Relaxed structures from a DFT study of O3 adsorbed on β-Si3N4(0001) with 6.0 OH and 6.0 NH per nm²

They can include metastable forms and reference structures, such as a clean host or a free molecule. Learned potentials proposed many of the starting structures, and made any amorphous part.

A slab (H36N60O12Si45), relaxed in r2SCAN+rVV10 with the first 60 atoms held:
153
Lattice="13.1581 0 0 -6.5791 11.3953 0 0 0 25" pbc="T T F"
H 10.907 0.976 5
H 6.859 1.361 5
H 1.971 1.461 5
H 4.328 4.775 5
H 0.28 5.159 5
H 8.55 5.26 5
H -2.251 8.573 5
H 6.859 8.957 5
H 1.971 9.058 5
H 4.546 1.866 5.36
H -0.657 2.727 5.36
H 9.268 3.005 5.359
H -2.033 5.664 5.36
H 5.922 6.525 5.36
H 2.689 6.803 5.359
H 4.546 9.463 5.36
H -0.657 10.323 5.36
H -3.89 10.602 5.359
N 8.772 0 6.197
Si 10.487 0.212 6.197
Si 7.731 1.379 6.197
Si 1.52 2.207 6.197
N -0.203 2.392 6.197
N 4.609 2.426 6.197
N 8.752 2.779 6.197
N 2.193 3.798 6.197
Si 3.908 4.011 6.197
Si 1.152 5.177 6.197
Si 8.099 6.006 6.197
N -1.97 6.225 6.197
N 6.376 6.191 6.197
N 2.173 6.577 6.197
N -4.386 7.597 6.197
Si -2.672 7.809 6.197
Si 7.731 8.975 6.197
Si 1.52 9.804 6.197
N -0.203 9.989 6.197
N 4.609 10.023 6.197
N -4.406 10.375 6.197
N 4.386 0 7.649
N 10.985 1.02 7.649
N 1.97 1.372 7.649
N 6.782 1.406 7.649
Si 5.059 1.591 7.649
Si -1.152 2.42 7.649
Si 9.251 3.586 7.649
N -2.193 3.799 7.649
N 4.406 4.818 7.649
N 0.203 5.205 7.649
N 8.549 5.171 7.649
Si -1.52 5.389 7.649
Si 5.427 6.218 7.649
Si 2.672 7.384 7.649
N 4.386 7.597 7.649
N -2.173 8.617 7.649
N 1.97 8.969 7.649
N 6.782 9.003 7.649
Si 5.059 9.188 7.649
Si -1.152 10.017 7.649
Si -3.908 11.183 7.649
N 8.772 0.001 9.121
Si 10.492 0.198 9.099
Si 7.739 1.391 9.099
Si 1.505 2.209 9.098
N -0.221 2.397 9.099
N 4.614 2.408 9.101
N 8.765 2.791 9.099
N 2.194 3.798 9.119
Si 3.914 3.996 9.099
Si 1.162 5.189 9.098
Si 8.083 6.008 9.098
N -1.966 6.208 9.099
N 6.358 6.195 9.1
N 2.188 6.59 9.1
N -4.387 7.597 9.118
Si -2.667 7.796 9.098
Si 7.74 8.988 9.099
Si 1.505 9.806 9.098
N -0.221 9.992 9.098
N 4.614 10.005 9.101
N -4.394 10.389 9.1
N 10.995 0.994 10.55
N 1.942 1.376 10.55
N 0.221 5.228 10.548
N 8.522 5.174 10.548
N 1.948 8.976 10.549
N 6.8 1.431 10.553
Si 5.079 1.585 10.565
Si -1.166 2.405 10.562
Si 9.246 3.606 10.561
N 4.418 4.791 10.551
Si -1.499 5.386 10.562
Si 5.415 6.202 10.565
Si 2.666 7.405 10.564
N -2.166 8.591 10.55
N 6.801 9.027 10.551
Si 5.08 9.185 10.565
Si -1.165 10.001 10.561
Si -3.914 11.202 10.564
N 4.386 -0.001 10.657
N -2.192 3.8 10.658
N 4.388 7.597 10.664
Si 10.47 0.223 12.018
Si 7.735 1.361 12.018
Si 1.533 2.218 12.016
N -0.17 2.423 11.967
N 4.568 2.44 11.974
N 8.766 2.732 11.965
Si 3.891 4.018 12.018
Si 1.153 5.158 12.015
Si 8.117 6.015 12.016
N -2.01 6.241 11.968
N 6.413 6.216 11.97
N 2.179 6.533 11.969
Si -2.687 7.817 12.018
Si 7.735 8.957 12.018
Si 1.534 9.815 12.017
N -0.164 10.011 11.955
N 4.569 10.042 11.971
N -4.396 10.331 11.971
N 8.773 0.001 12.15
N 2.193 3.799 12.141
N -4.385 7.596 12.142
H 4.103 1.818 12.637
H 9.534 2.644 12.63
H -0.475 3.134 12.631
H -2.472 5.62 12.632
H 2.946 6.444 12.635
H 6.108 6.928 12.634
H 4.104 9.421 12.634
H -3.629 10.254 12.639
H -0.508 10.655 12.665
H 6.016 1.977 13.214
H -0.553 5.758 13.249
H 1.869 0.448 13.27
O 10.928 1.092 13.321
O 2.049 1.399 13.325
O 6.764 1.366 13.331
H 11.846 1.4 13.251
H 8.45 4.237 13.251
O 4.346 4.887 13.322
O 0.173 5.118 13.319
H 5.264 5.195 13.253
O 8.642 5.185 13.319
H 1.864 8.04 13.257
O -2.243 8.665 13.339
O 6.755 8.916 13.322
H -1.323 8.97 13.318
O 2.062 8.988 13.321
H 6.029 9.557 13.254
O 4.502 0.102 14.435
O -0.371 10.338 15.059
O -1.296 11.133 15.358

A slab (H36N60O12Si45), relaxed in r2SCAN+rVV10 with the first 60 atoms held:
153
Lattice="13.1581 0 0 -6.5791 11.3953 0 0 0 25" pbc="T T F"
H 10.907 0.976 5
H 6.859 1.361 5
H 1.971 1.461 5
H 4.328 4.775 5
H 0.28 5.159 5
H 8.55 5.26 5
H -2.251 8.573 5
H 6.859 8.957 5
H 1.971 9.058 5
H 4.546 1.866 5.36
H -0.657 2.727 5.36
H 9.268 3.005 5.359
H -2.033 5.664 5.36
H 5.922 6.525 5.36
H 2.689 6.803 5.359
H 4.546 9.463 5.36
H -0.657 10.323 5.36
H -3.89 10.602 5.359
N 8.772 0 6.197
Si 10.487 0.212 6.197
Si 7.731 1.379 6.197
Si 1.52 2.207 6.197
N -0.203 2.392 6.197
N 4.609 2.426 6.197
N 8.752 2.779 6.197
N 2.193 3.798 6.197
Si 3.908 4.011 6.197
Si 1.152 5.177 6.197
Si 8.099 6.006 6.197
N -1.97 6.225 6.197
N 6.376 6.191 6.197
N 2.173 6.577 6.197
N -4.386 7.597 6.197
Si -2.672 7.809 6.197
Si 7.731 8.975 6.197
Si 1.52 9.804 6.197
N -0.203 9.989 6.197
N 4.609 10.023 6.197
N -4.406 10.375 6.197
N 4.386 0 7.649
N 10.985 1.02 7.649
N 1.97 1.372 7.649
N 6.782 1.406 7.649
Si 5.059 1.591 7.649
Si -1.152 2.42 7.649
Si 9.251 3.586 7.649
N -2.193 3.799 7.649
N 4.406 4.818 7.649
N 0.203 5.205 7.649
N 8.549 5.171 7.649
Si -1.52 5.389 7.649
Si 5.427 6.218 7.649
Si 2.672 7.384 7.649
N 4.386 7.597 7.649
N -2.173 8.617 7.649
N 1.97 8.969 7.649
N 6.782 9.003 7.649
Si 5.059 9.188 7.649
Si -1.152 10.017 7.649
Si -3.908 11.183 7.649
N 8.773 -0.001 9.117
Si 10.492 0.199 9.098
Si 7.74 1.389 9.098
Si 1.504 2.209 9.099
N -0.222 2.398 9.1
N 4.615 2.41 9.099
N 8.764 2.791 9.101
N 2.192 3.798 9.12
Si 3.913 3.997 9.097
Si 1.16 5.189 9.098
Si 8.084 6.008 9.098
N -1.967 6.206 9.1
N 6.358 6.197 9.1
N 2.186 6.589 9.1
N -4.386 7.597 9.119
Si -2.666 7.795 9.098
Si 7.74 8.988 9.098
Si 1.505 9.806 9.097
N -0.221 9.994 9.1
N 4.614 10.006 9.1
N -4.393 10.389 9.101
N 10.995 0.995 10.548
N 6.8 1.42 10.549
N 4.411 4.799 10.546
N 0.218 5.226 10.549
N -2.163 8.592 10.549
N 1.943 8.972 10.547
N 6.799 9.025 10.549
N 1.942 1.376 10.55
Si 5.08 1.589 10.564
Si -1.164 2.406 10.565
Si 9.239 3.603 10.567
N 8.52 5.175 10.55
Si -1.503 5.385 10.564
Si 5.413 6.206 10.562
Si 2.664 7.403 10.563
Si 5.079 9.186 10.564
Si -1.165 10.002 10.563
Si -3.912 11.203 10.565
N 4.387 0.001 10.663
N 10.962 3.797 10.667
N 4.386 7.599 10.664
Si 10.469 0.223 12.015
Si 7.727 1.355 12.017
Si 1.541 2.216 12.02
N -0.165 2.419 11.969
N 4.572 2.458 11.952
N 8.744 2.735 11.974
Si 3.888 4.021 12.01
Si 1.149 5.158 12.017
Si 8.115 6.016 12.017
N -2.013 6.244 11.97
N 6.409 6.217 11.973
N 2.175 6.534 11.969
Si -2.69 7.82 12.015
Si 7.731 8.958 12.016
Si 1.537 9.813 12.014
N -0.167 10.012 11.97
N 4.57 10.043 11.97
N -4.401 10.332 11.97
N 2.191 3.801 12.147
N -4.388 7.598 12.14
N 2.194 11.393 12.133
H 9.509 2.652 12.644
H -0.472 3.128 12.635
H -2.477 5.623 12.633
H 2.944 6.443 12.632
H 6.112 6.942 12.628
H 4.104 9.423 12.633
H -3.634 10.245 12.637
H -0.474 10.722 12.634
H 4.2 1.846 12.675
H 5.262 5.227 13.201
H 6.025 9.556 13.25
H 1.865 0.444 13.266
O 10.92 1.093 13.319
O 6.769 1.271 13.336
O 2.058 1.392 13.329
H 11.838 1.4 13.254
H 8.425 4.254 13.284
O 4.348 4.908 13.307
O 0.169 5.121 13.322
O 8.647 5.197 13.323
H -0.557 5.76 13.251
H 1.868 8.038 13.251
O -2.235 8.688 13.32
O 6.75 8.914 13.319
H -1.317 8.995 13.251
O 2.064 8.986 13.319
H 6.127 1.988 13.432
O 6.347 3.859 14.998
O 4.618 2.582 15.125
O 5.373 3.425 15.671

A slab (H36N60O12Si45), relaxed in r2SCAN+rVV10 with the first 60 atoms held:
153
Lattice="13.1581 0 0 -6.5791 11.3953 0 0 0 25" pbc="T T F"
H 10.907 0.976 5
H 6.859 1.361 5
H 1.971 1.461 5
H 4.328 4.775 5
H 0.28 5.159 5
H 8.55 5.26 5
H -2.251 8.573 5
H 6.859 8.957 5
H 1.971 9.058 5
H 4.546 1.866 5.36
H -0.657 2.727 5.36
H 9.268 3.005 5.359
H -2.033 5.664 5.36
H 5.922 6.525 5.36
H 2.689 6.803 5.359
H 4.546 9.463 5.36
H -0.657 10.323 5.36
H -3.89 10.602 5.359
N 8.772 0 6.197
Si 10.487 0.212 6.197
Si 7.731 1.379 6.197
Si 1.52 2.207 6.197
N -0.203 2.392 6.197
N 4.609 2.426 6.197
N 8.752 2.779 6.197
N 2.193 3.798 6.197
Si 3.908 4.011 6.197
Si 1.152 5.177 6.197
Si 8.099 6.006 6.197
N -1.97 6.225 6.197
N 6.376 6.191 6.197
N 2.173 6.577 6.197
N -4.386 7.597 6.197
Si -2.672 7.809 6.197
Si 7.731 8.975 6.197
Si 1.52 9.804 6.197
N -0.203 9.989 6.197
N 4.609 10.023 6.197
N -4.406 10.375 6.197
N 4.386 0 7.649
N 10.985 1.02 7.649
N 1.97 1.372 7.649
N 6.782 1.406 7.649
Si 5.059 1.591 7.649
Si -1.152 2.42 7.649
Si 9.251 3.586 7.649
N -2.193 3.799 7.649
N 4.406 4.818 7.649
N 0.203 5.205 7.649
N 8.549 5.171 7.649
Si -1.52 5.389 7.649
Si 5.427 6.218 7.649
Si 2.672 7.384 7.649
N 4.386 7.597 7.649
N -2.173 8.617 7.649
N 1.97 8.969 7.649
N 6.782 9.003 7.649
Si 5.059 9.188 7.649
Si -1.152 10.017 7.649
Si -3.908 11.183 7.649
N 8.775 0 9.108
Si 10.493 0.198 9.098
Si 7.737 1.385 9.107
Si 1.504 2.21 9.101
N -0.221 2.398 9.097
N 4.619 2.413 9.099
N 8.759 2.791 9.098
N 2.19 3.798 9.113
Si 3.91 3.997 9.098
Si 1.161 5.189 9.099
Si 8.082 6.005 9.101
N -1.967 6.21 9.097
N 6.357 6.193 9.1
N 2.184 6.592 9.098
N 8.77 7.596 9.121
Si -2.668 7.798 9.103
Si 7.738 8.988 9.1
Si 1.51 9.807 9.098
N -0.219 9.99 9.104
N 4.62 10.007 9.099
N -4.398 10.389 9.097
N 11 0.991 10.546
N 4.388 4.81 10.541
N 0.217 5.231 10.546
N 8.522 5.172 10.549
N 1.979 8.987 10.539
N 6.8 9.021 10.55
N 4.382 0 10.635
N 1.936 1.379 10.552
N 6.8 1.4 10.56
Si 5.081 1.589 10.569
Si -1.164 2.403 10.562
Si 9.241 3.598 10.565
Si -1.502 5.378 10.555
Si 5.408 6.198 10.563
Si 2.669 7.407 10.562
N -2.179 8.594 10.565
Si 5.079 9.184 10.566
Si -1.166 10.004 10.57
Si -3.916 11.21 10.56
N 10.963 3.794 10.651
N 4.389 7.597 10.661
N 4.557 2.471 11.924
N -0.16 9.977 11.949
Si 10.468 0.221 12.012
Si 7.723 1.359 12.04
Si 1.542 2.223 12.023
N -0.167 2.425 11.963
N 8.762 2.725 11.962
Si 3.883 4.021 12.012
Si 1.145 5.167 12.017
Si 8.103 6.003 12.018
N -2.025 6.228 11.957
N 6.406 6.205 11.964
N 2.171 6.543 11.967
Si -2.699 7.797 12.011
Si 7.73 8.958 12.015
Si 1.534 9.813 12.011
N 4.577 10.042 11.974
N -4.405 10.329 11.954
N 2.182 3.81 12.14
N 2.195 11.388 12.119
N 8.761 7.588 12.154
H 9.523 2.649 12.635
H -0.477 3.132 12.63
H -2.477 5.601 12.622
H 2.938 6.452 12.634
H 4.111 9.422 12.636
H 6.08 6.883 12.65
H -3.681 10.367 12.669
H 4.48 1.92 12.771
H -0.673 9.786 12.805
H 11.84 1.401 13.243
H 1.759 0.47 13.329
O 10.923 1.089 13.317
H 8.409 4.237 13.283
O 4.318 4.883 13.329
O 0.163 5.137 13.32
H 5.259 5.102 13.335
O 8.627 5.182 13.328
H -0.552 5.789 13.252
H 1.836 8.042 13.258
O -2.158 8.598 13.342
O 6.764 8.927 13.331
O 2.034 8.99 13.328
H 6.036 9.566 13.261
O 2.002 1.406 13.357
O 6.856 1.533 13.395
H 6.277 0.833 13.716
O -2.039 11.379 13.924
H -2.804 8.703 14.049
O -2.544 11.223 15.098
O -3.562 10.466 15.166

A slab (H36N60O12Si45), relaxed in r2SCAN+rVV10 with the first 60 atoms held:
153
Lattice="13.1581 0 0 -6.5791 11.3953 0 0 0 25" pbc="T T F"
H 10.907 0.976 5
H 6.859 1.361 5
H 1.971 1.461 5
H 4.328 4.775 5
H 0.28 5.159 5
H 8.55 5.26 5
H -2.251 8.573 5
H 6.859 8.957 5
H 1.971 9.058 5
H 4.546 1.866 5.36
H -0.657 2.727 5.36
H 9.268 3.005 5.359
H -2.033 5.664 5.36
H 5.922 6.525 5.36
H 2.689 6.803 5.359
H 4.546 9.463 5.36
H -0.657 10.323 5.36
H -3.89 10.602 5.359
N 8.772 0 6.197
Si 10.487 0.212 6.197
Si 7.731 1.379 6.197
Si 1.52 2.207 6.197
N -0.203 2.392 6.197
N 4.609 2.426 6.197
N 8.752 2.779 6.197
N 2.193 3.798 6.197
Si 3.908 4.011 6.197
Si 1.152 5.177 6.197
Si 8.099 6.006 6.197
N -1.97 6.225 6.197
N 6.376 6.191 6.197
N 2.173 6.577 6.197
N -4.386 7.597 6.197
Si -2.672 7.809 6.197
Si 7.731 8.975 6.197
Si 1.52 9.804 6.197
N -0.203 9.989 6.197
N 4.609 10.023 6.197
N -4.406 10.375 6.197
N 4.386 0 7.649
N 10.985 1.02 7.649
N 1.97 1.372 7.649
N 6.782 1.406 7.649
Si 5.059 1.591 7.649
Si -1.152 2.42 7.649
Si 9.251 3.586 7.649
N -2.193 3.799 7.649
N 4.406 4.818 7.649
N 0.203 5.205 7.649
N 8.549 5.171 7.649
Si -1.52 5.389 7.649
Si 5.427 6.218 7.649
Si 2.672 7.384 7.649
N 4.386 7.597 7.649
N -2.173 8.617 7.649
N 1.97 8.969 7.649
N 6.782 9.003 7.649
Si 5.059 9.188 7.649
Si -1.152 10.017 7.649
Si -3.908 11.183 7.649
N 8.772 0.002 9.117
Si 10.492 0.201 9.1
Si 7.741 1.393 9.101
Si 1.505 2.209 9.098
N -0.22 2.4 9.099
N 4.616 2.406 9.101
N 8.77 2.792 9.101
N 2.196 3.796 9.111
Si 3.915 3.994 9.098
Si 1.161 5.184 9.1
Si 8.083 6.007 9.1
N -1.959 6.213 9.103
N 6.357 6.196 9.099
N 2.185 6.588 9.101
N 8.768 7.595 9.108
Si -2.672 7.798 9.099
Si 7.739 8.986 9.098
Si 1.506 9.807 9.098
N -0.221 9.989 9.1
N 4.611 10.007 9.097
N -4.396 10.388 9.097
N 10.998 1.002 10.548
N 1.943 1.372 10.544
N 4.42 4.792 10.545
N 8.52 5.172 10.547
N -2.197 8.611 10.543
N 1.959 8.977 10.542
N 6.792 9.027 10.542
N 6.802 1.427 10.55
Si 5.083 1.581 10.567
Si -1.164 2.416 10.566
Si 9.249 3.608 10.569
N 0.227 5.211 10.552
Si -1.492 5.405 10.58
Si 5.417 6.202 10.566
Si 2.663 7.402 10.566
Si 5.074 9.184 10.562
Si -1.165 9.994 10.569
Si -3.913 11.197 10.564
N -2.189 3.811 10.669
N 4.384 7.594 10.664
N -2.193 11.392 10.663
N -0.148 9.986 11.944
Si 10.474 0.228 12.016
Si 7.729 1.355 12.023
Si 1.542 2.215 12.01
N -0.161 2.422 11.968
N 4.579 2.442 11.971
N 8.756 2.732 11.967
Si 3.899 4.015 12.011
Si 1.156 5.148 12.019
Si 8.121 6.014 12.016
N 6.412 6.209 11.97
N -1.983 6.296 11.958
N 2.171 6.534 11.981
Si -2.703 7.836 12.015
Si 7.72 8.957 12.011
Si 1.543 9.818 12.009
N 4.571 10.046 11.966
N -4.415 10.335 11.969
N 8.779 0.002 12.142
N 2.205 3.791 12.11
N 8.755 7.6 12.109
H 4.122 1.823 12.64
H 9.516 2.657 12.643
H -0.479 3.112 12.648
H 2.948 6.431 12.636
H 6.11 6.923 12.633
H 4.101 9.429 12.629
H -3.653 10.253 12.642
H -2.2 5.694 12.746
H -0.553 10.488 12.728
H 1.911 8.034 13.201
H 1.864 0.446 13.257
O 10.933 1.09 13.323
O 6.767 1.327 13.337
O 2.065 1.394 13.319
H 11.853 1.388 13.26
H 6.043 1.968 13.275
H 8.435 4.253 13.278
O 4.341 4.888 13.316
O 0.198 5.051 13.334
H 5.258 5.2 13.25
O 8.631 5.2 13.332
O -2.352 8.746 13.324
O 6.743 8.912 13.317
O 2.094 8.985 13.303
H 6.019 9.555 13.252
H -0.012 5.892 13.766
H -1.511 8.612 13.777
O -0.162 7.579 14.615
O 1.714 7.196 15.629
O 0.637 7.831 15.607

A slab (H36N60O12Si45), relaxed in r2SCAN+rVV10 with the first 60 atoms held:
153
Lattice="13.1581 0 0 -6.5791 11.3953 0 0 0 25" pbc="T T F"
H 10.907 0.976 5
H 6.859 1.361 5
H 1.971 1.461 5
H 4.328 4.775 5
H 0.28 5.159 5
H 8.55 5.26 5
H -2.251 8.573 5
H 6.859 8.957 5
H 1.971 9.058 5
H 4.546 1.866 5.36
H -0.657 2.727 5.36
H 9.268 3.005 5.359
H -2.033 5.664 5.36
H 5.922 6.525 5.36
H 2.689 6.803 5.359
H 4.546 9.463 5.36
H -0.657 10.323 5.36
H -3.89 10.602 5.359
N 8.772 0 6.197
Si 10.487 0.212 6.197
Si 7.731 1.379 6.197
Si 1.52 2.207 6.197
N -0.203 2.392 6.197
N 4.609 2.426 6.197
N 8.752 2.779 6.197
N 2.193 3.798 6.197
Si 3.908 4.011 6.197
Si 1.152 5.177 6.197
Si 8.099 6.006 6.197
N -1.97 6.225 6.197
N 6.376 6.191 6.197
N 2.173 6.577 6.197
N -4.386 7.597 6.197
Si -2.672 7.809 6.197
Si 7.731 8.975 6.197
Si 1.52 9.804 6.197
N -0.203 9.989 6.197
N 4.609 10.023 6.197
N -4.406 10.375 6.197
N 4.386 0 7.649
N 10.985 1.02 7.649
N 1.97 1.372 7.649
N 6.782 1.406 7.649
Si 5.059 1.591 7.649
Si -1.152 2.42 7.649
Si 9.251 3.586 7.649
N -2.193 3.799 7.649
N 4.406 4.818 7.649
N 0.203 5.205 7.649
N 8.549 5.171 7.649
Si -1.52 5.389 7.649
Si 5.427 6.218 7.649
Si 2.672 7.384 7.649
N 4.386 7.597 7.649
N -2.173 8.617 7.649
N 1.97 8.969 7.649
N 6.782 9.003 7.649
Si 5.059 9.188 7.649
Si -1.152 10.017 7.649
Si -3.908 11.183 7.649
N 8.773 0.002 9.115
Si 10.492 0.202 9.102
Si 7.741 1.392 9.103
Si 1.506 2.209 9.1
N -0.22 2.4 9.098
N 4.616 2.406 9.101
N 8.77 2.792 9.1
N 2.196 3.796 9.109
Si 3.915 3.994 9.1
Si 1.162 5.184 9.102
Si 8.083 6.007 9.101
N -1.96 6.213 9.102
N 6.357 6.195 9.099
N 2.185 6.588 9.101
N 8.767 7.595 9.106
Si -2.673 7.798 9.1
Si 7.738 8.985 9.099
Si 1.507 9.807 9.1
N -0.22 9.988 9.1
N 4.612 10.007 9.097
N -4.397 10.388 9.097
N 10.999 1.002 10.547
N 1.943 1.371 10.544
N 4.42 4.792 10.545
N 8.52 5.172 10.546
N -2.202 8.614 10.541
N 1.965 8.98 10.541
N 6.791 9.027 10.542
N 6.802 1.427 10.55
Si 5.083 1.58 10.569
Si -1.164 2.416 10.567
Si 9.249 3.608 10.57
N 0.226 5.209 10.551
Si -1.492 5.405 10.581
Si 5.416 6.202 10.568
Si 2.661 7.402 10.57
Si 5.073 9.184 10.564
Si -1.165 9.993 10.57
Si -3.913 11.197 10.565
N -2.189 3.811 10.668
N 4.384 7.593 10.664
N -2.193 11.392 10.66
N -0.144 9.984 11.936
Si 10.474 0.228 12.016
Si 7.728 1.353 12.025
Si 1.542 2.215 12.011
N -0.162 2.421 11.969
N 4.579 2.443 11.971
N 8.756 2.731 11.966
Si 3.897 4.015 12.012
Si 1.154 5.148 12.021
Si 8.121 6.014 12.017
N 6.412 6.207 11.97
N -1.987 6.297 11.956
N 2.167 6.533 11.978
Si -2.702 7.839 12.017
Si 7.72 8.956 12.012
Si 1.543 9.817 12.011
N 4.573 10.047 11.967
N -4.415 10.335 11.969
N 8.781 0.002 12.136
N 2.205 3.79 12.107
N 8.755 7.599 12.106
H 4.129 1.824 12.644
H 9.513 2.658 12.644
H -0.476 3.113 12.648
H 2.932 6.448 12.648
H 6.108 6.917 12.636
H 4.103 9.431 12.632
H -3.656 10.256 12.646
H -2.184 5.698 12.751
H -0.575 10.404 12.752
H 1.861 0.448 13.265
O 10.93 1.091 13.323
O 6.773 1.33 13.342
O 2.065 1.395 13.32
H 11.851 1.389 13.265
H 6.051 1.974 13.286
H 8.431 4.255 13.285
O 4.338 4.886 13.319
O 0.19 5.045 13.328
H 5.256 5.194 13.262
O 8.631 5.201 13.333
H 1.873 8.056 13.264
O -2.336 8.761 13.311
O 6.745 8.91 13.319
O 2.094 9 13.313
H 6.021 9.554 13.259
H -0.001 5.886 13.78
H -1.566 8.521 13.851
O -0.23 7.529 14.542
O 1.62 7.207 15.644
O 0.517 7.802 15.592

A slab (H36N60O12Si45), relaxed in r2SCAN+rVV10 with the first 60 atoms held:
153
Lattice="13.1581 0 0 -6.5791 11.3953 0 0 0 25" pbc="T T F"
H 10.907 0.976 5
H 6.859 1.361 5
H 1.971 1.461 5
H 4.328 4.775 5
H 0.28 5.159 5
H 8.55 5.26 5
H -2.251 8.573 5
H 6.859 8.957 5
H 1.971 9.058 5
H 4.546 1.866 5.36
H -0.657 2.727 5.36
H 9.268 3.005 5.359
H -2.033 5.664 5.36
H 5.922 6.525 5.36
H 2.689 6.803 5.359
H 4.546 9.463 5.36
H -0.657 10.323 5.36
H -3.89 10.602 5.359
N 8.772 0 6.197
Si 10.487 0.212 6.197
Si 7.731 1.379 6.197
Si 1.52 2.207 6.197
N -0.203 2.392 6.197
N 4.609 2.426 6.197
N 8.752 2.779 6.197
N 2.193 3.798 6.197
Si 3.908 4.011 6.197
Si 1.152 5.177 6.197
Si 8.099 6.006 6.197
N -1.97 6.225 6.197
N 6.376 6.191 6.197
N 2.173 6.577 6.197
N -4.386 7.597 6.197
Si -2.672 7.809 6.197
Si 7.731 8.975 6.197
Si 1.52 9.804 6.197
N -0.203 9.989 6.197
N 4.609 10.023 6.197
N -4.406 10.375 6.197
N 4.386 0 7.649
N 10.985 1.02 7.649
N 1.97 1.372 7.649
N 6.782 1.406 7.649
Si 5.059 1.591 7.649
Si -1.152 2.42 7.649
Si 9.251 3.586 7.649
N -2.193 3.799 7.649
N 4.406 4.818 7.649
N 0.203 5.205 7.649
N 8.549 5.171 7.649
Si -1.52 5.389 7.649
Si 5.427 6.218 7.649
Si 2.672 7.384 7.649
N 4.386 7.597 7.649
N -2.173 8.617 7.649
N 1.97 8.969 7.649
N 6.782 9.003 7.649
Si 5.059 9.188 7.649
Si -1.152 10.017 7.649
Si -3.908 11.183 7.649
N 8.775 0.001 9.106
Si 10.493 0.198 9.1
Si 7.737 1.385 9.109
Si 1.504 2.211 9.103
N -0.221 2.398 9.096
N 4.619 2.412 9.098
N 8.759 2.791 9.097
N 2.191 3.798 9.111
Si 3.911 3.997 9.1
Si 1.161 5.189 9.1
Si 8.082 6.006 9.102
N -1.967 6.21 9.096
N 6.357 6.192 9.099
N 2.185 6.592 9.098
N 8.77 7.596 9.117
Si -2.669 7.798 9.107
Si 7.739 8.987 9.101
Si 1.511 9.807 9.099
N -0.219 9.989 9.103
N 4.62 10.007 9.098
N -4.399 10.39 9.097
N 11.001 0.991 10.544
N 4.391 4.807 10.542
N 0.217 5.23 10.545
N 8.522 5.173 10.549
N 1.982 8.988 10.538
N 6.801 9.021 10.55
N 1.936 1.38 10.551
N 6.8 1.403 10.56
Si 5.081 1.588 10.571
Si -1.165 2.404 10.562
Si 9.24 3.599 10.567
N 10.963 3.795 10.648
Si -1.503 5.38 10.557
Si 5.409 6.197 10.566
Si 2.669 7.408 10.563
N -2.181 8.593 10.565
Si 5.08 9.184 10.568
Si -1.167 10 10.571
Si -3.915 11.21 10.562
N -2.197 11.394 10.628
N 4.39 7.596 10.66
N 4.551 2.464 11.926
N -0.156 9.98 11.943
Si 10.468 0.222 12.013
Si 7.721 1.36 12.045
Si 1.54 2.223 12.025
N -0.169 2.426 11.962
N 8.763 2.724 11.96
Si 3.883 4.017 12.014
Si 1.145 5.167 12.017
Si 8.107 6.006 12.02
N -2.022 6.23 11.956
N 6.409 6.205 11.964
N 2.17 6.543 11.966
Si -2.693 7.8 12.024
Si 7.733 8.958 12.018
Si 1.534 9.815 12.01
N 4.578 10.043 11.972
N -4.406 10.331 11.953
N 2.181 3.81 12.135
N 8.764 7.59 12.147
N 2.197 11.39 12.115
H 9.52 2.655 12.638
H -0.479 3.13 12.631
H -2.46 5.605 12.632
H 2.932 6.458 12.638
H 4.114 9.424 12.637
H 6.082 6.88 12.653
H -3.697 10.398 12.682
H 4.455 1.903 12.766
H -0.672 9.811 12.804
O 10.923 1.089 13.317
H 11.84 1.398 13.251
H 8.401 4.242 13.294
O 4.316 4.881 13.33
O 0.168 5.132 13.322
H 5.258 5.094 13.347
O 8.63 5.185 13.328
H -0.536 5.797 13.277
H 1.828 8.052 13.277
O 6.765 8.924 13.331
O 2.042 8.996 13.327
H 6.041 9.566 13.27
H 1.742 0.487 13.37
O 2 1.417 13.362
O 6.859 1.536 13.399
O -2.129 8.564 13.354
H 6.223 0.877 13.709
O -2.01 11.384 13.894
H -2.768 8.901 13.998
O -3.498 10.367 15.116
O -2.549 11.226 15.068
